Trigonal Zn3Tl2Se6 from first principles

This crystal was derived from Zn3In2Se6 (R3; itself a constructed crystal) by replacing In by Tl.

How was it computed?
The geometry is from PBEsol (GPAW, 550 eV cutoff) under symmetry constraints. Single-point runs followed with the hybrid HSE06 (VASP). Values from the machine-learned potential PET-OMat-S+D3(BJ) follow a separate relaxation.

Computing times, on virtual CPUs of a shared Intel Xeon server
Method | k-points | One run
PBEsol (GPAW) | 4×4×4 | 3.2 min on 2 CPUs
r2SCAN (GPAW) | 4×4×4 | 4.3 min on 8 CPUs
HSE06 (VASP) | 2×2×2 | not given
PET-OMat-S+D3(BJ) | n/a | under 1 s on 1 CPU
One run is the wall time to compute the 11-atom cell from scratch, at fixed geometry with those k-points, plus any analysis of its bands, orbitals and charges, which differs between methods.

Spin-orbit coupling is left out of the properties listed below, though the crystal holds Tl.

Where are the atoms?
data_Zn3Tl2Se6
_symmetry_space_group_name_H-M 'R3'
_symmetry_Int_Tables_number 146
_cell_length_a 6.949
_cell_length_b 6.949
_cell_length_c 19.995
_cell_angle_alpha 90
_cell_angle_beta 90
_cell_angle_gamma 120
loop_
_atom_site_label
_atom_site_fract_x
_atom_site_fract_y
_atom_site_fract_z
Zn1 0.3142 0.0008 0.0007
Se1 0 0 0.2988
Se2 0 0 0.6282
Se3 0 0 0.9511
Se4 0.3879 0.0562 0.1217
Tl1 0 0 0.1632
Tl2 0 0 0.4942

What does the calculation predict?
Property | Method and value
Band gap (eV) | PBEsol gives 0.00, HSE06 gives 0.78
Formation energy (eV/atom) | PBEsol gives −0.418, PET-OMat-S+D3(BJ) gives −0.409
Volume per atom (Å³) | PBEsol gives 25.34, PET-OMat-S+D3(BJ) gives 25.76
Bulk modulus (GPa) | PBEsol gives 42, PET-OMat-S+D3(BJ) gives 40
Shear modulus (GPa) | PBEsol gives 19, PET-OMat-S+D3(BJ) gives 19

It has no band gap in PBEsol. BEEF-vdW in the program VASP disagrees on the volume per atom, giving 27.87 Å³.

What is known of its stability?
At 0 K, PBEsol finds no imaginary vibration at the zone centre.